Relaxed structures from a DFT study of Ta at the (21-31) twin boundary in hcp Ru

They can include metastable forms and reference structures, such as a clean host or a free molecule. Learned potentials proposed many of the starting structures, and made any amorphous part.

A slab (Ru167Ta, net moment 7.3 μB), relaxed in r2SCAN with the first 24 atoms held:
168
Lattice="8.6692 6.1701 0 -6.474 6.1701 0 0 0 36.56" pbc="T T F"
Ru -3.426 5.297 16.71
Ru 1.621 5.297 16.71
Ru 6.669 5.297 16.71
Ru -2.357 2.965 16.772
Ru 2.691 2.965 16.772
Ru 1.265 9.135 16.772
Ru 0.242 3.263 17.549
Ru -1.184 9.433 17.549
Ru 3.864 9.433 17.549
Ru -5.107 6.9 17.895
Ru -0.059 6.9 17.895
Ru 4.989 6.9 17.895
Ru -2.416 6.271 18.692
Ru 2.632 6.271 18.692
Ru 7.679 6.271 18.692
Ru -1.924 2.556 19.03
Ru 3.123 2.556 19.03
Ru 1.697 8.726 19.03
Ru -0.541 4.71 19.712
Ru 4.506 4.71 19.712
Ru 3.08 10.88 19.712
Ru 0.541 2.297 19.809
Ru -0.885 8.467 19.809
Ru 4.162 8.467 19.809
Ru -5.606 5.984 6.489
Ta -0.664 5.96 6.481
Ru 4.497 6 6.492
Ru 0.59 3.577 6.624
Ru 4.199 9.737 6.615
Ru -0.899 9.756 6.61
Ru -1.955 3.896 7.238
Ru 3.091 3.979 7.238
Ru 1.697 10.115 7.256
Ru -0.888 1.512 7.418
Ru -2.327 7.721 7.409
Ru 2.733 7.704 7.417
Ru 1.641 1.749 8.119
Ru 5.262 7.905 8.121
Ru 0.235 7.965 8.077
Ru -3.78 5.569 8.183
Ru 1.247 5.579 8.198
Ru 6.309 5.559 8.203
Ru 3.797 5.829 8.942
Ru 2.362 11.985 8.94
Ru -1.271 5.807 8.964
Ru -0.173 3.419 9.072
Ru -1.602 9.596 9.077
Ru 3.455 9.582 9.081
Ru -2.706 3.728 9.814
Ru 2.349 3.712 9.816
Ru 0.922 9.9 9.822
Ru -3.05 7.49 9.982
Ru 2.006 7.49 9.974
Ru 7.052 7.488 9.977
Ru 0.903 1.622 10.699
Ru -0.519 7.784 10.686
Ru 4.526 7.784 10.707
Ru -4.494 5.388 10.825
Ru 0.555 5.385 10.827
Ru 5.603 5.385 10.831
Ru -1.972 5.673 11.57
Ru 3.082 5.67 11.557
Ru 1.652 11.837 11.554
Ru -0.893 3.263 11.706
Ru 4.159 3.259 11.705
Ru 2.733 9.431 11.709
Ru -3.423 3.568 12.402
Ru 1.627 3.571 12.401
Ru 0.202 9.741 12.404
Ru -3.768 7.32 12.572
Ru 1.28 7.316 12.566
Ru 6.331 7.316 12.572
Ru 0.183 1.432 13.315
Ru -1.241 7.601 13.314
Ru 3.803 7.598 13.316
Ru -5.234 5.207 13.441
Ru -0.184 5.208 13.448
Ru 4.862 5.206 13.446
Ru -2.7 5.507 14.162
Ru 2.347 5.506 14.167
Ru 7.394 5.504 14.167
Ru -1.617 3.086 14.28
Ru 3.43 3.086 14.281
Ru 2.005 9.255 14.281
Ru 0.881 3.383 14.972
Ru -0.545 9.553 14.972
Ru 4.504 9.553 14.97
Ru -4.456 7.173 15.221
Ru 0.592 7.174 15.223
Ru 5.639 7.173 15.223
Ru -0.497 1.285 15.955
Ru -0.885 5.069 16.046
Ru -1.923 7.456 15.953
Ru 3.126 7.456 15.956
Ru 2.737 11.239 16.048
Ru 4.162 5.07 16.05
Ru -3.024 4.407 20.519
Ru 2.024 4.407 20.519
Ru 0.597 10.577 20.518
Ru -4.125 6.786 20.627
Ru 0.923 6.786 20.627
Ru 5.97 6.786 20.627
Ru -0.169 0.356 21.377
Ru -1.596 6.526 21.377
Ru 3.452 6.526 21.377
Ru -1.253 2.749 21.593
Ru 3.794 2.749 21.593
Ru 2.368 8.919 21.593
Ru 1.266 2.454 22.278
Ru -0.16 8.624 22.278
Ru 4.887 8.624 22.278
Ru -4.869 4.863 22.37
Ru 0.179 4.862 22.37
Ru 5.226 4.862 22.37
Ru -2.346 4.566 23.111
Ru 2.702 4.566 23.111
Ru 1.276 10.736 23.111
Ru -3.411 6.968 23.261
Ru 1.637 6.968 23.261
Ru 6.685 6.968 23.261
Ru 0.539 0.504 23.982
Ru -0.888 6.674 23.982
Ru 4.16 6.674 23.982
Ru -0.539 2.925 24.153
Ru -1.965 9.095 24.152
Ru 3.083 9.096 24.152
Ru 1.99 2.623 24.86
Ru 0.563 8.793 24.859
Ru 5.611 8.793 24.86
Ru -4.138 5.031 24.991
Ru 0.91 5.031 24.991
Ru 5.958 5.031 24.991
Ru -1.613 4.742 25.731
Ru 3.435 4.742 25.731
Ru 2.008 10.912 25.731
Ru -2.683 7.146 25.862
Ru 2.365 7.146 25.862
Ru 7.413 7.146 25.862
Ru -5.206 6.845 26.582
Ru -0.158 6.845 26.582
Ru 4.89 6.845 26.582
Ru 0.179 3.086 26.747
Ru -1.247 9.256 26.747
Ru 3.801 9.256 26.747
Ru -2.333 2.772 27.479
Ru 2.715 2.772 27.479
Ru 1.288 8.942 27.479
Ru -3.43 5.179 27.615
Ru 1.618 5.179 27.615
Ru 6.666 5.179 27.615
Ru -0.52 1.114 28.449
Ru -0.904 4.925 28.359
Ru 4.144 4.925 28.359
Ru -1.947 7.284 28.449
Ru 3.101 7.284 28.45
Ru 2.718 11.095 28.359
Ru -4.483 7.059 29.141
Ru 0.565 7.059 29.141
Ru 5.612 7.059 29.141
Ru 0.95 3.299 29.302
Ru -0.476 9.469 29.302
Ru 4.572 9.469 29.302
Ru -1.595 2.935 29.937
Ru 3.453 2.935 29.937
Ru 2.026 9.105 29.937
Ru -2.725 5.342 30.063
Ru 2.322 5.342 30.063
Ru 7.37 5.342 30.063

A slab (Ru167Ta, net moment 8.5 μB), relaxed in r2SCAN with the first 24 atoms held:
168
Lattice="8.6692 6.1701 0 -6.474 6.1701 0 0 0 36.56" pbc="T T F"
Ru -3.426 5.297 16.71
Ru 1.621 5.297 16.71
Ru 6.669 5.297 16.71
Ru -2.357 2.965 16.772
Ru 2.691 2.965 16.772
Ru 1.265 9.135 16.772
Ru 0.242 3.263 17.549
Ru -1.184 9.433 17.549
Ru 3.864 9.433 17.549
Ru -5.107 6.9 17.895
Ru -0.059 6.9 17.895
Ru 4.989 6.9 17.895
Ru -2.416 6.271 18.692
Ru 2.632 6.271 18.692
Ru 7.679 6.271 18.692
Ru -1.924 2.556 19.03
Ru 3.123 2.556 19.03
Ru 1.697 8.726 19.03
Ru -0.541 4.71 19.712
Ru 4.506 4.71 19.712
Ru 3.08 10.88 19.712
Ru 0.541 2.297 19.809
Ru -0.885 8.467 19.809
Ru 4.162 8.467 19.809
Ru -5.607 5.982 6.497
Ru -0.56 5.982 6.497
Ru 4.488 5.982 6.497
Ru 0.576 3.576 6.624
Ru -0.851 9.746 6.624
Ru 4.197 9.746 6.624
Ru -1.929 3.941 7.256
Ru 3.119 3.941 7.256
Ru 1.692 10.111 7.256
Ru -0.891 1.531 7.42
Ru -2.317 7.701 7.42
Ru 2.73 7.701 7.42
Ru 1.646 1.752 8.11
Ru 0.22 7.923 8.11
Ru 5.268 7.923 8.11
Ru -3.785 5.565 8.198
Ru 1.263 5.565 8.198
Ru 6.31 5.565 8.198
Ru -1.262 5.819 8.944
Ru 3.785 5.819 8.944
Ru 2.359 11.989 8.944
Ru -0.165 3.411 9.081
Ru -1.591 9.581 9.081
Ru 3.457 9.581 9.081
Ru -2.7 3.725 9.815
Ru 2.348 3.725 9.815
Ru 0.921 9.895 9.815
Ru -3.04 7.487 9.979
Ru 2.008 7.487 9.979
Ru 7.055 7.486 9.979
Ru 0.909 1.616 10.702
Ru -0.517 7.786 10.702
Ru 4.53 7.786 10.702
Ru -4.491 5.386 10.828
Ru 0.557 5.386 10.828
Ru 5.604 5.386 10.828
Ru -1.967 5.671 11.559
Ru 3.081 5.671 11.559
Ru 1.655 11.841 11.559
Ru -0.89 3.261 11.707
Ru 4.158 3.261 11.707
Ru 2.732 9.431 11.707
Ru -3.419 3.568 12.402
Ru 1.629 3.568 12.402
Ru 0.202 9.738 12.402
Ru -3.765 7.316 12.572
Ru 1.283 7.316 12.572
Ru 6.331 7.316 12.572
Ru 0.184 1.429 13.315
Ru -1.242 7.599 13.315
Ru 3.806 7.599 13.315
Ru -5.232 5.206 13.444
Ru -0.184 5.205 13.444
Ru 4.863 5.205 13.444
Ru -2.7 5.505 14.168
Ru 2.348 5.505 14.168
Ru 7.395 5.505 14.168
Ru -1.617 3.084 14.281
Ru 3.431 3.084 14.281
Ru 2.004 9.255 14.281
Ru 0.881 3.383 14.972
Ru -0.545 9.552 14.972
Ru 4.503 9.553 14.972
Ru -4.456 7.173 15.223
Ru 0.592 7.173 15.223
Ru 5.639 7.173 15.223
Ru -0.496 1.285 15.956
Ru -0.884 5.069 16.049
Ru 4.163 5.069 16.049
Ru -1.922 7.455 15.956
Ru 3.126 7.455 15.956
Ru 2.737 11.24 16.049
Ru -3.025 4.408 20.517
Ru 2.024 4.408 20.517
Ru 0.596 10.577 20.516
Ru -4.125 6.786 20.623
Ru 0.923 6.786 20.627
Ru 5.97 6.785 20.627
Ru -0.171 0.355 21.375
Ru -1.595 6.525 21.376
Ru 3.452 6.527 21.375
Ru -1.255 2.748 21.59
Ru 3.795 2.749 21.594
Ru 2.367 8.92 21.592
Ru 1.266 2.451 22.277
Ru -0.161 8.626 22.279
Ru 4.886 8.622 22.28
Ru -4.868 4.864 22.373
Ru 0.181 4.859 22.367
Ru 5.224 4.864 22.371
Ru -2.345 4.567 23.111
Ru 2.704 4.565 23.117
Ru 1.274 10.735 23.108
Ru -3.408 6.968 23.262
Ru 1.634 6.97 23.265
Ru 6.688 6.971 23.261
Ru 0.539 0.505 23.987
Ru -0.875 6.669 23.976
Ru 4.163 6.682 23.982
Ru 3.085 9.098 24.148
Ru -0.542 2.924 24.153
Ru -1.966 9.093 24.163
Ru 1.986 2.628 24.841
Ru 0.572 8.794 24.852
Ru 5.609 8.794 24.86
Ru -4.137 5.03 24.993
Ru 0.908 5.028 24.999
Ru 5.955 5.03 24.988
Ru -1.615 4.743 25.735
Ru 3.431 4.762 25.72
Ru 1.999 10.905 25.724
Ru -2.674 7.133 25.855
Ru 7.403 7.146 25.864
Ru 2.359 7.15 25.868
Ru -5.223 6.82 26.593
Ru 4.884 6.845 26.588
Ru -0.183 6.864 26.588
Ru 0.151 3.086 26.744
Ru -1.214 9.265 26.746
Ru 3.799 9.26 26.745
Ru -2.351 2.779 27.489
Ta 2.709 2.779 27.506
Ru 1.298 8.943 27.492
Ru -3.433 5.191 27.631
Ru 1.605 5.213 27.626
Ru 6.667 5.185 27.618
Ru -0.892 4.907 28.356
Ru 4.154 4.937 28.41
Ru 2.711 11.096 28.358
Ru -0.52 1.119 28.455
Ru -1.919 7.267 28.497
Ru 3.098 7.295 28.458
Ru -4.502 7.027 29.184
Ru 0.585 7.067 29.164
Ru 5.617 7.074 29.152
Ru -0.471 9.475 29.308
Ru 4.565 9.475 29.307
Ru 0.933 3.29 29.354
Ru -1.623 2.928 29.947
Ru 3.476 2.954 29.986
Ru 2.024 9.119 29.951
Ru -2.704 5.332 30.079
Ru 2.314 5.354 30.076
Ru 7.373 5.353 30.066

A slab (Ru168Ta, net moment 6.9 μB), relaxed in r2SCAN with the first 24 atoms held:
169
Lattice="8.6692 6.1701 0 -6.474 6.1701 0 0 0 36.56" pbc="T T F"
Ru -3.426 5.297 16.71
Ru 1.621 5.297 16.71
Ru 6.669 5.297 16.71
Ru -2.357 2.965 16.772
Ru 2.691 2.965 16.772
Ru 1.265 9.135 16.772
Ru 0.242 3.263 17.549
Ru -1.184 9.433 17.549
Ru 3.864 9.433 17.549
Ru -5.107 6.9 17.895
Ru -0.059 6.9 17.895
Ru 4.989 6.9 17.895
Ru -2.416 6.271 18.692
Ru 2.632 6.271 18.692
Ru 7.679 6.271 18.692
Ru -1.924 2.556 19.03
Ru 3.123 2.556 19.03
Ru 1.697 8.726 19.03
Ru -0.541 4.71 19.712
Ru 4.506 4.71 19.712
Ru 3.08 10.88 19.712
Ru 0.541 2.297 19.809
Ru -0.885 8.467 19.809
Ru 4.162 8.467 19.809
Ta -3.11 5.847 5.821
Ru -5.612 5.992 6.448
Ru -0.541 5.994 6.442
Ru 4.491 5.992 6.487
Ru 0.544 3.591 6.604
Ru 4.159 9.704 6.564
Ru -0.844 9.758 6.623
Ru -1.991 3.936 7.211
Ru 3.128 3.929 7.259
Ru 1.696 10.082 7.253
Ru -0.887 1.539 7.415
Ru -2.332 7.697 7.358
Ru 2.715 7.678 7.421
Ru 1.631 1.76 8.086
Ru 0.216 7.912 8.111
Ru 5.262 7.939 8.094
Ru 1.29 5.551 8.218
Ru 6.309 5.571 8.196
Ru -3.796 5.549 8.253
Ru -1.253 5.828 8.908
Ru 3.782 5.819 8.943
Ru 2.35 11.982 8.96
Ru -0.146 3.407 9.082
Ru -1.575 9.609 9.118
Ru 3.456 9.587 9.083
Ru -2.698 3.725 9.822
Ru 2.351 3.723 9.814
Ru 0.93 9.896 9.815
Ru -3.039 7.49 9.979
Ru 2.007 7.479 9.984
Ru 7.059 7.494 9.972
Ru 0.916 1.611 10.694
Ru -0.521 7.788 10.698
Ru 4.534 7.79 10.691
Ru 0.552 5.386 10.823
Ru 5.604 5.383 10.817
Ru -4.501 5.382 10.863
Ru -1.966 5.669 11.554
Ru 3.079 5.672 11.558
Ru 1.646 11.843 11.552
Ru -0.887 3.261 11.703
Ru 4.159 3.259 11.709
Ru 2.736 9.431 11.705
Ru -3.416 3.563 12.408
Ru 1.632 3.57 12.402
Ru 0.205 9.735 12.403
Ru -3.762 7.32 12.571
Ru 1.28 7.314 12.57
Ru 6.329 7.316 12.57
Ru 0.183 1.433 13.312
Ru -1.243 7.6 13.317
Ru 3.804 7.599 13.315
Ru -5.234 5.206 13.444
Ru -0.185 5.206 13.442
Ru 4.865 5.208 13.445
Ru -2.699 5.505 14.167
Ru 2.347 5.504 14.167
Ru 7.395 5.504 14.167
Ru -1.615 3.085 14.282
Ru 3.431 3.085 14.285
Ru 2.004 9.255 14.282
Ru 0.882 3.383 14.97
Ru -0.543 9.553 14.97
Ru 4.504 9.552 14.971
Ru -4.456 7.173 15.223
Ru 0.592 7.174 15.224
Ru 5.64 7.172 15.221
Ru -0.497 1.285 15.953
Ru -0.884 5.069 16.047
Ru 4.164 5.07 16.048
Ru -1.922 7.455 15.955
Ru 3.126 7.457 15.953
Ru 2.737 11.24 16.05
Ru -3.024 4.407 20.518
Ru 2.024 4.407 20.519
Ru 0.597 10.577 20.519
Ru -4.125 6.786 20.627
Ru 0.923 6.786 20.627
Ru 5.97 6.786 20.627
Ru -0.169 0.355 21.377
Ru -1.596 6.526 21.377
Ru 3.452 6.526 21.377
Ru -1.253 2.749 21.593
Ru 3.794 2.749 21.593
Ru 2.368 8.919 21.593
Ru 1.266 2.454 22.278
Ru -0.16 8.624 22.278
Ru 4.887 8.624 22.278
Ru -4.869 4.862 22.37
Ru 0.178 4.862 22.37
Ru 5.226 4.862 22.37
Ru -2.346 4.566 23.111
Ru 2.702 4.566 23.112
Ru 1.276 10.736 23.111
Ru -3.411 6.968 23.261
Ru 1.637 6.968 23.261
Ru 6.685 6.968 23.261
Ru 0.539 0.504 23.982
Ru -0.888 6.674 23.982
Ru 4.16 6.674 23.982
Ru -0.538 2.925 24.152
Ru -1.965 9.095 24.152
Ru 3.083 9.095 24.152
Ru 1.99 2.623 24.86
Ru 0.563 8.793 24.86
Ru 5.611 8.793 24.86
Ru -4.138 5.031 24.991
Ru 0.91 5.031 24.992
Ru 5.958 5.031 24.991
Ru -1.613 4.742 25.731
Ru 3.435 4.742 25.731
Ru 2.008 10.912 25.731
Ru -2.683 7.146 25.862
Ru 2.365 7.146 25.862
Ru 7.413 7.146 25.862
Ru -5.206 6.845 26.582
Ru -0.158 6.845 26.582
Ru 4.889 6.845 26.582
Ru 0.179 3.086 26.747
Ru -1.247 9.256 26.747
Ru 3.801 9.256 26.747
Ru -2.333 2.772 27.479
Ru 2.715 2.772 27.479
Ru 1.288 8.942 27.479
Ru -3.43 5.179 27.616
Ru 1.618 5.179 27.615
Ru 6.666 5.179 27.615
Ru -0.52 1.114 28.45
Ru -0.904 4.925 28.359
Ru 4.144 4.925 28.359
Ru -1.947 7.284 28.45
Ru 3.101 7.284 28.45
Ru 2.718 11.095 28.359
Ru -4.483 7.059 29.141
Ru 0.565 7.058 29.141
Ru 5.612 7.059 29.141
Ru 0.95 3.299 29.302
Ru -0.476 9.469 29.302
Ru 4.572 9.469 29.302
Ru -1.595 2.935 29.937
Ru 3.453 2.935 29.937
Ru 2.026 9.105 29.937
Ru -2.725 5.342 30.063
Ru 2.322 5.341 30.063
Ru 7.37 5.342 30.063

A slab (Ru167Ta, net moment 2 μB), relaxed in r2SCAN with the first 24 atoms held:
168
Lattice="8.6692 6.1701 0 -6.474 6.1701 0 0 0 36.56" pbc="T T F"
Ru -3.426 5.297 16.71
Ru 1.621 5.297 16.71
Ru 6.669 5.297 16.71
Ru -2.357 2.965 16.772
Ru 2.691 2.965 16.772
Ru 1.265 9.135 16.772
Ru 0.242 3.263 17.549
Ru -1.184 9.433 17.549
Ru 3.864 9.433 17.549
Ru -5.107 6.9 17.895
Ru -0.059 6.9 17.895
Ru 4.989 6.9 17.895
Ru -2.416 6.271 18.692
Ru 2.632 6.271 18.692
Ru 7.679 6.271 18.692
Ru -1.924 2.556 19.03
Ru 3.123 2.556 19.03
Ru 1.697 8.726 19.03
Ru -0.541 4.71 19.712
Ru 4.506 4.71 19.712
Ru 3.08 10.88 19.712
Ru 0.541 2.297 19.809
Ru -0.885 8.467 19.809
Ru 4.162 8.467 19.809
Ru -5.609 5.988 6.495
Ru -0.56 5.984 6.496
Ru 4.49 5.985 6.495
Ru 0.568 3.568 6.617
Ru -0.846 9.749 6.623
Ru 4.199 9.741 6.618
Ru -1.928 3.945 7.256
Ru 3.121 3.941 7.257
Ru 1.695 10.115 7.255
Ru -0.901 1.529 7.425
Ru -2.318 7.7 7.419
Ru 2.723 7.699 7.423
Ru 1.646 1.754 8.111
Ru 0.218 7.919 8.11
Ru 5.265 7.921 8.115
Ru -3.785 5.567 8.197
Ru 1.265 5.563 8.197
Ru 6.312 5.565 8.199
Ru -1.262 5.82 8.944
Ru 3.785 5.819 8.943
Ru 2.359 11.989 8.944
Ru -0.166 3.413 9.082
Ru -1.591 9.58 9.082
Ru 3.456 9.583 9.082
Ru -2.703 3.725 9.814
Ru 2.346 3.725 9.814
Ru 0.92 9.895 9.815
Ru -3.04 7.487 9.978
Ru 2.008 7.486 9.977
Ru 7.056 7.486 9.979
Ru 0.91 1.617 10.702
Ru -0.517 7.786 10.703
Ru 4.53 7.786 10.702
Ru -4.491 5.386 10.828
Ru 0.556 5.385 10.828
Ru 5.604 5.386 10.828
Ru -1.967 5.671 11.559
Ru 3.081 5.671 11.559
Ru 1.655 11.841 11.559
Ru -0.89 3.261 11.706
Ru 4.158 3.261 11.706
Ru 2.732 9.43 11.706
Ru -3.419 3.569 12.402
Ru 1.629 3.568 12.402
Ru 0.203 9.738 12.402
Ru -3.765 7.316 12.571
Ru 1.283 7.316 12.572
Ru 6.33 7.316 12.572
Ru 0.184 1.429 13.315
Ru -1.242 7.599 13.315
Ru 3.805 7.599 13.315
Ru -5.232 5.206 13.444
Ru -0.184 5.205 13.444
Ru 4.863 5.206 13.444
Ru -2.7 5.505 14.167
Ru 2.348 5.504 14.168
Ru 7.395 5.505 14.168
Ru -1.617 3.085 14.281
Ru 3.431 3.084 14.281
Ru 2.004 9.255 14.281
Ru 0.882 3.383 14.972
Ru -0.545 9.553 14.972
Ru 4.503 9.553 14.972
Ru -4.456 7.173 15.223
Ru 0.592 7.173 15.223
Ru 5.639 7.173 15.223
Ru -0.496 1.285 15.956
Ru -0.885 5.07 16.049
Ru 4.164 5.07 16.049
Ru -1.922 7.455 15.956
Ru 3.125 7.455 15.956
Ru 2.737 11.239 16.049
Ru -3.025 4.406 20.518
Ru 2.025 4.407 20.519
Ru 0.597 10.577 20.519
Ru -4.125 6.785 20.63
Ru 0.923 6.786 20.627
Ru 5.971 6.787 20.629
Ru -0.168 0.356 21.377
Ru -1.595 6.526 21.38
Ru 3.453 6.525 21.376
Ru -1.251 2.75 21.597
Ru 3.795 2.748 21.594
Ru 2.368 8.918 21.593
Ru 1.268 2.454 22.276
Ru -0.16 8.622 22.278
Ru 4.887 8.624 22.28
Ru -4.869 4.864 22.368
Ru 0.178 4.862 22.368
Ru 5.225 4.861 22.369
Ru -2.348 4.569 23.11
Ru 2.701 4.564 23.113
Ru 1.277 10.734 23.112
Ru -3.411 6.969 23.265
Ru 1.637 6.968 23.258
Ru 6.682 6.967 23.258
Ru 0.538 0.504 23.981
Ru -0.886 6.671 23.983
Ru 4.163 6.673 23.979
Ru -0.54 2.927 24.146
Ru -1.963 9.092 24.155
Ru 3.082 9.091 24.155
Ru 1.989 2.624 24.867
Ru 0.567 8.794 24.857
Ru 5.61 8.794 24.86
Ru -4.14 5.034 24.995
Ru 0.913 5.027 24.998
Ru 5.96 5.028 24.987
Ru -1.617 4.741 25.729
Ru 3.444 4.74 25.728
Ru 2.004 10.914 25.73
Ru -2.684 7.14 25.869
Ru 2.363 7.148 25.86
Ru 7.412 7.149 25.866
Ru -0.166 6.844 26.591
Ru 4.892 6.84 26.574
Ru -5.212 6.855 26.595
Ru 0.167 3.075 26.735
Ru -1.231 9.25 26.747
Ru 3.801 9.258 26.748
Ru -2.336 2.768 27.493
Ru 2.698 2.78 27.487
Ru 1.282 8.942 27.477
Ru -3.438 5.173 27.605
Ru 1.64 5.214 27.604
Ru 6.667 5.175 27.616
Ru 4.136 4.927 28.343
Ru -0.907 4.92 28.35
Ru 3.097 7.294 28.438
Ru 2.721 11.099 28.353
Ru -0.525 1.123 28.46
Ru -1.962 7.3 28.46
Ru -4.46 7.011 29.148
Ru 5.597 7.035 29.131
Ru 0.573 7.035 29.154
Ru -0.456 9.458 29.297
Ru 4.546 9.489 29.302
Ta 0.9 3.316 29.395
Ru 2.027 9.093 29.949
Ru -1.681 2.913 29.996
Ru 3.492 2.999 29.977
Ru -2.674 5.333 30.074
Ru 2.38 5.337 30.097
Ru 7.374 5.353 30.073

A slab (Ru167Ta, net moment 2.5 μB), relaxed in r2SCAN with the first 24 atoms held:
168
Lattice="8.6692 6.1701 0 -6.474 6.1701 0 0 0 36.56" pbc="T T F"
Ru -3.426 5.297 16.71
Ru 1.621 5.297 16.71
Ru 6.669 5.297 16.71
Ru -2.357 2.965 16.772
Ru 2.691 2.965 16.772
Ru 1.265 9.135 16.772
Ru 0.242 3.263 17.549
Ru -1.184 9.433 17.549
Ru 3.864 9.433 17.549
Ru -5.107 6.9 17.895
Ru -0.059 6.9 17.895
Ru 4.989 6.9 17.895
Ru -2.416 6.271 18.692
Ru 2.632 6.271 18.692
Ru 7.679 6.271 18.692
Ru -1.924 2.556 19.03
Ru 3.123 2.556 19.03
Ru 1.697 8.726 19.03
Ru -0.541 4.71 19.712
Ru 4.506 4.71 19.712
Ru 3.08 10.88 19.712
Ru 0.541 2.297 19.809
Ru -0.885 8.467 19.809
Ru 4.162 8.467 19.809
Ru -5.609 5.988 6.494
Ru -0.56 5.984 6.496
Ru 4.49 5.985 6.494
Ru 0.568 3.568 6.617
Ru -0.846 9.749 6.623
Ru 4.199 9.742 6.618
Ru -1.928 3.944 7.256
Ru 3.121 3.941 7.258
Ru 1.694 10.115 7.255
Ru -0.9 1.529 7.425
Ru -2.318 7.7 7.419
Ru 2.724 7.699 7.423
Ru 1.646 1.754 8.111
Ru 0.219 7.919 8.11
Ru 5.266 7.922 8.115
Ru -3.785 5.566 8.197
Ru 1.265 5.562 8.197
Ru 6.312 5.565 8.199
Ru -1.263 5.82 8.944
Ru 3.785 5.819 8.943
Ru 2.359 11.989 8.943
Ru -0.166 3.413 9.081
Ru -1.591 9.58 9.082
Ru 3.456 9.583 9.081
Ru -2.702 3.725 9.815
Ru 2.347 3.725 9.815
Ru 0.921 9.894 9.815
Ru -3.04 7.487 9.979
Ru 2.007 7.486 9.977
Ru 7.056 7.486 9.979
Ru 0.91 1.617 10.702
Ru -0.517 7.786 10.703
Ru 4.53 7.786 10.702
Ru -4.491 5.386 10.828
Ru 0.556 5.385 10.828
Ru 5.604 5.386 10.828
Ru -1.967 5.671 11.559
Ru 3.081 5.671 11.559
Ru 1.655 11.841 11.559
Ru -0.889 3.261 11.706
Ru 4.158 3.26 11.706
Ru 2.732 9.43 11.706
Ru -3.419 3.569 12.402
Ru 1.629 3.568 12.402
Ru 0.203 9.738 12.402
Ru -3.765 7.316 12.571
Ru 1.283 7.316 12.572
Ru 6.33 7.316 12.572
Ru 0.184 1.429 13.315
Ru -1.242 7.599 13.315
Ru 3.805 7.599 13.315
Ru -5.232 5.206 13.444
Ru -0.184 5.205 13.444
Ru 4.863 5.205 13.444
Ru -2.7 5.505 14.168
Ru 2.348 5.504 14.168
Ru 7.395 5.505 14.168
Ru -1.617 3.084 14.281
Ru 3.431 3.084 14.281
Ru 2.005 9.254 14.281
Ru 0.881 3.383 14.972
Ru -0.545 9.552 14.972
Ru 4.503 9.553 14.972
Ru -4.456 7.173 15.224
Ru 0.592 7.173 15.223
Ru 5.639 7.173 15.223
Ru -0.497 1.285 15.956
Ru -0.884 5.069 16.049
Ru 4.163 5.07 16.049
Ru -1.922 7.455 15.957
Ru 3.125 7.455 15.956
Ru 2.737 11.24 16.049
Ru -3.024 4.407 20.524
Ru 2.023 4.407 20.519
Ru 0.598 10.577 20.52
Ru -4.125 6.786 20.628
Ru 0.923 6.786 20.626
Ru 5.97 6.785 20.626
Ru -0.17 0.357 21.377
Ru -1.595 6.527 21.375
Ru 3.452 6.526 21.378
Ru -1.253 2.748 21.591
Ru 3.796 2.75 21.593
Ru 2.368 8.918 21.594
Ru 1.268 2.455 22.276
Ru -0.159 8.627 22.277
Ru 4.887 8.624 22.277
Ru -4.871 4.862 22.369
Ru 0.178 4.863 22.371
Ru 5.226 4.864 22.371
Ru -2.345 4.563 23.111
Ru 2.703 4.567 23.114
Ru 1.275 10.735 23.112
Ru -3.408 6.965 23.257
Ru 1.635 6.968 23.262
Ru 6.683 6.968 23.262
Ru 0.54 0.506 23.982
Ru -0.886 6.674 23.986
Ru 4.158 6.672 23.98
Ru -0.537 2.926 24.151
Ru -1.966 9.096 24.156
Ru 3.085 9.1 24.151
Ru 1.998 2.619 24.852
Ru 0.566 8.793 24.866
Ru 5.612 8.795 24.867
Ru -4.138 5.03 24.992
Ru 0.905 5.028 24.999
Ru 5.962 5.034 24.988
Ru -1.612 4.747 25.72
Ru 3.44 4.744 25.727
Ru 2.01 10.914 25.729
Ru -2.678 7.143 25.866
Ru 2.362 7.139 25.864
Ru 7.411 7.147 25.866
Ru 4.885 6.838 26.581
Ru -5.211 6.851 26.579
Ru -0.171 6.853 26.577
Ru 0.194 3.066 26.731
Ru 3.794 9.252 26.746
Ru -1.251 9.261 26.756
Ru -2.346 2.768 27.489
Ru 2.689 2.781 27.47
Ru 1.287 8.958 27.48
Ru -3.449 5.18 27.612
Ru 1.648 5.184 27.614
Ru 6.659 5.185 27.608
Ru 4.14 4.921 28.382
Ru -1.97 7.311 28.448
Ru 3.095 7.286 28.447
Ru 2.706 11.11 28.357
Ru -0.524 1.133 28.459
Ta -0.911 4.896 28.508
Ru -4.462 7.018 29.138
Ru 5.591 7.04 29.132
Ru 0.579 7.114 29.151
Ru 0.953 3.242 29.331
Ru -0.481 9.493 29.317
Ru 4.569 9.471 29.301
Ru 2.042 9.131 29.943
Ru -1.637 2.876 30.005
Ru 3.473 2.942 29.95
Ru -2.811 5.342 30.133
Ru 2.239 5.336 30.07
Ru 7.381 5.362 30.067
